Relaxed structures from a DFT study of C6H6 adsorbed on Mo/N-terminated β-Mo2N(001)

They can include metastable forms and reference structures, such as a clean host or a free molecule. Learned potentials proposed many of the starting structures, and made any amorphous part.

A slab (C6H6Mo72N36), relaxed in rev-vdW-DF2 with the first 72 atoms held:
120
Lattice="12.0037 0 0 -3.0009 9.0027 0 0 0 27.5" pbc="T T F"
Mo 1.511 1.5 6
Mo 7.512 1.5 6
Mo -1.49 4.501 6
Mo 4.511 4.501 6
Mo 1.51 7.502 6
Mo 7.512 7.502 6
N 0.01 0 6.094
N 6.012 0 6.094
N 3.011 3.001 6.094
N 9.013 3.001 6.094
N 0.01 6.002 6.094
N 6.012 6.002 6.094
Mo 4.511 1.5 6.189
Mo 10.513 1.5 6.189
Mo 1.511 4.501 6.189
Mo 7.512 4.501 6.189
Mo -1.49 7.502 6.189
Mo 4.511 7.502 6.189
Mo 3.011 0 7.997
Mo 9.013 0 7.997
Mo 0.01 3.001 7.997
Mo 6.012 3.001 7.997
Mo 3.011 6.002 7.997
Mo 9.013 6.002 7.997
N 1.511 1.5 8.091
N 7.512 1.5 8.091
N -1.49 4.501 8.091
N 4.511 4.501 8.091
N 1.51 7.502 8.091
N 7.512 7.502 8.091
Mo 0.01 0 8.185
Mo 6.012 0 8.185
Mo 3.011 3.001 8.185
Mo 9.013 3.001 8.185
Mo 0.01 6.002 8.185
Mo 6.012 6.002 8.185
Mo 4.511 1.5 9.993
Mo 10.513 1.5 9.993
Mo 1.511 4.501 9.993
Mo 7.512 4.501 9.993
Mo -1.49 7.502 9.993
Mo 4.511 7.502 9.993
N 3.011 0 10.088
N 9.013 0 10.088
N 0.01 3.001 10.088
N 6.012 3.001 10.088
N 3.011 6.002 10.088
N 9.013 6.002 10.088
Mo 1.511 1.5 10.182
Mo 7.512 1.5 10.182
Mo -1.49 4.501 10.182
Mo 4.511 4.501 10.182
Mo 1.51 7.502 10.182
Mo 7.512 7.502 10.182
Mo 0.01 0 11.99
Mo 6.012 0 11.99
Mo 3.011 3.001 11.99
Mo 9.013 3.001 11.99
Mo 0.01 6.002 11.99
Mo 6.012 6.002 11.99
N 4.511 1.5 12.084
N 10.513 1.5 12.084
N 1.511 4.501 12.084
N 7.512 4.501 12.084
N -1.49 7.502 12.084
N 4.511 7.502 12.084
Mo 3.011 0 12.178
Mo 9.013 0 12.178
Mo 0.01 3.001 12.178
Mo 6.012 3.001 12.178
Mo 3.011 6.002 12.178
Mo 9.013 6.002 12.178
Mo 7.512 7.503 13.915
N 0.015 0.003 14.04
N 6.006 6 14.04
N 6.009 0.004 14.065
N 3.01 3.001 14.089
N 9.013 3.001 14.062
N 0.012 5.998 14.065
Mo 1.489 1.476 14.205
Mo 7.497 1.516 14.162
Mo -1.475 4.486 14.162
Mo 4.533 4.526 14.205
Mo 1.511 7.502 14.173
Mo 4.513 1.509 14.276
Mo 10.526 1.508 14.271
Mo 1.509 4.493 14.277
Mo 7.5 4.493 14.271
Mo -1.484 7.513 14.264
Mo 4.505 7.492 14.265
N 7.513 7.502 15.921
Mo 3.027 0.003 15.987
Mo 0.014 3.018 15.999
Mo 6.007 2.983 15.999
Mo 9.013 3.001 16.046
Mo 2.995 5.998 15.988
Mo 8.983 6.035 16.008
Mo 6.041 8.969 16.007
Mo 0.043 0.036 16.107
Mo 6.013 0.001 16.053
Mo 3.011 3.001 16.081
Mo 0.008 6.001 16.054
Mo 5.979 5.966 16.106
N 7.502 1.516 16.34
N -1.48 4.486 16.34
N 1.511 7.502 16.347
N 1.538 1.518 16.392
N 4.484 4.484 16.391
C 8.561 6.461 18.169
C 6.46 8.545 18.168
C 7.131 6.117 18.292
C 6.127 7.112 18.29
C 8.893 7.894 18.294
C 7.89 8.889 18.293
H 8.778 0.218 18.699
H 11.139 0.875 18.686
H 6.883 5.128 18.685
H 9.242 5.786 18.706
H 5.14 6.856 18.683
H -2.124 8.15 18.688

A slab (C6H6Mo72N36), relaxed in rev-vdW-DF2 with the first 72 atoms held:
120
Lattice="12.0037 0 0 -3.0009 9.0027 0 0 0 27.5" pbc="T T F"
Mo 1.511 1.5 6
Mo 7.512 1.5 6
Mo -1.49 4.501 6
Mo 4.511 4.501 6
Mo 1.51 7.502 6
Mo 7.512 7.502 6
N 0.01 0 6.094
N 6.012 0 6.094
N 3.011 3.001 6.094
N 9.013 3.001 6.094
N 0.01 6.002 6.094
N 6.012 6.002 6.094
Mo 4.511 1.5 6.189
Mo 10.513 1.5 6.189
Mo 1.511 4.501 6.189
Mo 7.512 4.501 6.189
Mo -1.49 7.502 6.189
Mo 4.511 7.502 6.189
Mo 3.011 0 7.997
Mo 9.013 0 7.997
Mo 0.01 3.001 7.997
Mo 6.012 3.001 7.997
Mo 3.011 6.002 7.997
Mo 9.013 6.002 7.997
N 1.511 1.5 8.091
N 7.512 1.5 8.091
N -1.49 4.501 8.091
N 4.511 4.501 8.091
N 1.51 7.502 8.091
N 7.512 7.502 8.091
Mo 0.01 0 8.185
Mo 6.012 0 8.185
Mo 3.011 3.001 8.185
Mo 9.013 3.001 8.185
Mo 0.01 6.002 8.185
Mo 6.012 6.002 8.185
Mo 4.511 1.5 9.993
Mo 10.513 1.5 9.993
Mo 1.511 4.501 9.993
Mo 7.512 4.501 9.993
Mo -1.49 7.502 9.993
Mo 4.511 7.502 9.993
N 3.011 0 10.088
N 9.013 0 10.088
N 0.01 3.001 10.088
N 6.012 3.001 10.088
N 3.011 6.002 10.088
N 9.013 6.002 10.088
Mo 1.511 1.5 10.182
Mo 7.512 1.5 10.182
Mo -1.49 4.501 10.182
Mo 4.511 4.501 10.182
Mo 1.51 7.502 10.182
Mo 7.512 7.502 10.182
Mo 0.01 0 11.99
Mo 6.012 0 11.99
Mo 3.011 3.001 11.99
Mo 9.013 3.001 11.99
Mo 0.01 6.002 11.99
Mo 6.012 6.002 11.99
N 4.511 1.5 12.084
N 10.513 1.5 12.084
N 1.511 4.501 12.084
N 7.512 4.501 12.084
N -1.49 7.502 12.084
N 4.511 7.502 12.084
Mo 3.011 0 12.178
Mo 9.013 0 12.178
Mo 0.01 3.001 12.178
Mo 6.012 3.001 12.178
Mo 3.011 6.002 12.178
Mo 9.013 6.002 12.178
N 6.007 0.012 14.026
N 6.018 5.988 14.042
Mo 7.493 1.487 14.15
N 3.003 3.009 14.066
N 9.022 2.993 14.058
N 0.013 6.007 14.058
Mo 1.528 7.52 14.145
Mo 7.512 7.493 14.127
N -2.995 9 14.053
Mo 1.5 1.512 14.163
Mo -1.481 4.491 14.161
Mo 4.521 4.516 14.18
Mo 4.49 7.495 14.22
Mo 4.523 1.52 14.268
Mo 10.544 1.518 14.254
Mo 1.484 4.49 14.261
Mo 7.503 4.482 14.265
Mo -1.49 7.5 14.257
Mo 0.074 0.025 16.048
Mo 2.989 0.01 15.975
Mo 0.009 2.998 15.979
Mo 6.014 3.007 16.003
Mo 9.029 5.985 15.984
Mo 3.046 6.07 16.023
Mo 3.012 2.991 16.055
Mo 9.016 3.02 16.051
Mo -0.047 5.979 16.056
Mo 5.952 6.069 16.077
Mo 3.073 8.898 16.146
Mo 5.979 8.925 16.091
N 7.618 7.484 16.234
N 7.507 1.525 16.254
N 4.504 4.492 16.321
N 1.411 7.506 16.251
N 1.518 1.534 16.363
N -1.487 4.465 16.36
C 3.777 7.534 17.845
C 5.251 7.52 17.825
H 3.264 6.53 18.048
H 5.755 6.528 18.105
C 5.961 8.669 18.372
C 3.086 8.661 18.452
H 7.008 8.523 18.649
H 2.047 8.517 18.755
C 6.856 0.673 19.125
C 8.223 0.679 19.085
H 8.788 1.458 19.603
H 6.317 1.45 19.672

A slab (C6H6Mo72N36), relaxed in rev-vdW-DF2 with the first 72 atoms held:
120
Lattice="12.0037 0 0 -3.0009 9.0027 0 0 0 27.5" pbc="T T F"
Mo 1.511 1.5 6
Mo 7.512 1.5 6
Mo -1.49 4.501 6
Mo 4.511 4.501 6
Mo 1.51 7.502 6
Mo 7.512 7.502 6
N 0.01 0 6.094
N 6.012 0 6.094
N 3.011 3.001 6.094
N 9.013 3.001 6.094
N 0.01 6.002 6.094
N 6.012 6.002 6.094
Mo 4.511 1.5 6.189
Mo 10.513 1.5 6.189
Mo 1.511 4.501 6.189
Mo 7.512 4.501 6.189
Mo -1.49 7.502 6.189
Mo 4.511 7.502 6.189
Mo 3.011 0 7.997
Mo 9.013 0 7.997
Mo 0.01 3.001 7.997
Mo 6.012 3.001 7.997
Mo 3.011 6.002 7.997
Mo 9.013 6.002 7.997
N 1.511 1.5 8.091
N 7.512 1.5 8.091
N -1.49 4.501 8.091
N 4.511 4.501 8.091
N 1.51 7.502 8.091
N 7.512 7.502 8.091
Mo 0.01 0 8.185
Mo 6.012 0 8.185
Mo 3.011 3.001 8.185
Mo 9.013 3.001 8.185
Mo 0.01 6.002 8.185
Mo 6.012 6.002 8.185
Mo 4.511 1.5 9.993
Mo 10.513 1.5 9.993
Mo 1.511 4.501 9.993
Mo 7.512 4.501 9.993
Mo -1.49 7.502 9.993
Mo 4.511 7.502 9.993
N 3.011 0 10.088
N 9.013 0 10.088
N 0.01 3.001 10.088
N 6.012 3.001 10.088
N 3.011 6.002 10.088
N 9.013 6.002 10.088
Mo 1.511 1.5 10.182
Mo 7.512 1.5 10.182
Mo -1.49 4.501 10.182
Mo 4.511 4.501 10.182
Mo 1.51 7.502 10.182
Mo 7.512 7.502 10.182
Mo 0.01 0 11.99
Mo 6.012 0 11.99
Mo 3.011 3.001 11.99
Mo 9.013 3.001 11.99
Mo 0.01 6.002 11.99
Mo 6.012 6.002 11.99
N 4.511 1.5 12.084
N 10.513 1.5 12.084
N 1.511 4.501 12.084
N 7.512 4.501 12.084
N -1.49 7.502 12.084
N 4.511 7.502 12.084
Mo 3.011 0 12.178
Mo 9.013 0 12.178
Mo 0.01 3.001 12.178
Mo 6.012 3.001 12.178
Mo 3.011 6.002 12.178
Mo 9.013 6.002 12.178
Mo 7.512 7.502 13.915
N 0.015 0.002 14.04
N 6.006 6 14.04
N 6.009 0.004 14.065
N 3.011 3.001 14.089
N 9.013 3.001 14.061
N 0.013 5.998 14.065
Mo 1.489 1.477 14.205
Mo 7.497 1.516 14.162
Mo -1.475 4.486 14.162
Mo 4.533 4.525 14.205
Mo 1.511 7.502 14.173
Mo 4.513 1.509 14.276
Mo 10.526 1.508 14.271
Mo 1.509 4.493 14.276
Mo 7.5 4.493 14.271
Mo -1.484 7.512 14.264
Mo 4.505 7.492 14.264
N 7.512 7.502 15.921
Mo 3.027 0.003 15.987
Mo 0.014 3.018 15.999
Mo 6.007 2.984 15.999
Mo 9.013 3.001 16.045
Mo 2.995 5.998 15.987
Mo 8.983 6.035 16.007
Mo 6.041 8.969 16.007
Mo 0.045 0.035 16.107
Mo 6.013 0.001 16.053
Mo 3.011 3.001 16.081
Mo 0.008 6.001 16.053
Mo 5.977 5.967 16.106
N 7.502 1.516 16.34
N -1.48 4.486 16.34
N 1.51 7.502 16.346
N 1.538 1.518 16.391
N 4.484 4.484 16.391
C 8.559 6.457 18.168
C 6.466 8.549 18.168
C 7.128 6.118 18.291
C 6.128 7.118 18.292
C 8.897 7.888 18.292
C 7.898 8.887 18.292
H 8.789 0.225 18.702
H 11.151 0.872 18.686
H 6.876 5.13 18.686
H 9.238 5.778 18.702
H 5.14 6.865 18.684
H -2.118 8.141 18.685

A slab (C6H6Mo72N36), relaxed in rev-vdW-DF2 with the first 72 atoms held:
120
Lattice="12.0037 0 0 -3.0009 9.0027 0 0 0 27.5" pbc="T T F"
Mo 1.511 1.5 6
Mo 7.512 1.5 6
Mo -1.49 4.501 6
Mo 4.511 4.501 6
Mo 1.51 7.502 6
Mo 7.512 7.502 6
N 0.01 0 6.094
N 6.012 0 6.094
N 3.011 3.001 6.094
N 9.013 3.001 6.094
N 0.01 6.002 6.094
N 6.012 6.002 6.094
Mo 4.511 1.5 6.189
Mo 10.513 1.5 6.189
Mo 1.511 4.501 6.189
Mo 7.512 4.501 6.189
Mo -1.49 7.502 6.189
Mo 4.511 7.502 6.189
Mo 3.011 0 7.997
Mo 9.013 0 7.997
Mo 0.01 3.001 7.997
Mo 6.012 3.001 7.997
Mo 3.011 6.002 7.997
Mo 9.013 6.002 7.997
N 1.511 1.5 8.091
N 7.512 1.5 8.091
N -1.49 4.501 8.091
N 4.511 4.501 8.091
N 1.51 7.502 8.091
N 7.512 7.502 8.091
Mo 0.01 0 8.185
Mo 6.012 0 8.185
Mo 3.011 3.001 8.185
Mo 9.013 3.001 8.185
Mo 0.01 6.002 8.185
Mo 6.012 6.002 8.185
Mo 4.511 1.5 9.993
Mo 10.513 1.5 9.993
Mo 1.511 4.501 9.993
Mo 7.512 4.501 9.993
Mo -1.49 7.502 9.993
Mo 4.511 7.502 9.993
N 3.011 0 10.088
N 9.013 0 10.088
N 0.01 3.001 10.088
N 6.012 3.001 10.088
N 3.011 6.002 10.088
N 9.013 6.002 10.088
Mo 1.511 1.5 10.182
Mo 7.512 1.5 10.182
Mo -1.49 4.501 10.182
Mo 4.511 4.501 10.182
Mo 1.51 7.502 10.182
Mo 7.512 7.502 10.182
Mo 0.01 0 11.99
Mo 6.012 0 11.99
Mo 3.011 3.001 11.99
Mo 9.013 3.001 11.99
Mo 0.01 6.002 11.99
Mo 6.012 6.002 11.99
N 4.511 1.5 12.084
N 10.513 1.5 12.084
N 1.511 4.501 12.084
N 7.512 4.501 12.084
N -1.49 7.502 12.084
N 4.511 7.502 12.084
Mo 3.011 0 12.178
Mo 9.013 0 12.178
Mo 0.01 3.001 12.178
Mo 6.012 3.001 12.178
Mo 3.011 6.002 12.178
Mo 9.013 6.002 12.178
N 3.008 3.003 14.034
N 3.014 9 14.033
Mo 1.518 1.516 14.134
Mo 7.505 1.486 14.135
N 9.015 3.002 14.057
Mo 4.503 4.494 14.13
N 0.004 6.004 14.059
N 6.018 5.999 14.059
Mo 1.519 7.509 14.129
N -2.993 9.001 14.056
Mo -1.494 4.509 14.161
Mo 7.517 7.494 14.16
Mo 4.512 1.5 14.281
Mo 10.514 1.5 14.259
Mo 1.531 4.498 14.279
Mo 7.533 4.517 14.258
Mo -1.51 7.486 14.258
Mo 4.491 7.505 14.278
Mo 3.039 0.03 16.015
Mo 9.033 0.001 15.975
Mo -0.008 2.999 15.976
Mo 5.986 2.97 16.016
Mo 9.053 3.014 16.049
Mo 0.005 5.952 16.049
Mo 3.012 6.002 15.982
Mo 9.013 6.002 15.975
Mo 6.017 6.051 16.049
Mo 8.974 8.989 16.049
Mo 5.986 0.03 16.117
Mo 3.04 2.97 16.118
N 1.444 1.511 16.236
N 7.581 1.489 16.236
N 4.519 4.55 16.232
N 1.504 7.453 16.23
N -1.5 4.513 16.356
N 7.523 7.49 16.356
C 3.472 0.444 18.209
C 5.553 2.554 18.209
C 4.903 0.145 18.411
C 5.872 1.13 18.413
C 3.154 1.868 18.414
C 4.122 2.853 18.412
H 6.887 0.868 18.724
H 2.138 2.129 18.724
H 6.228 3.24 18.739
H 3.846 3.863 18.728
H 2.178 8.138 18.727
H -0.204 8.761 18.738
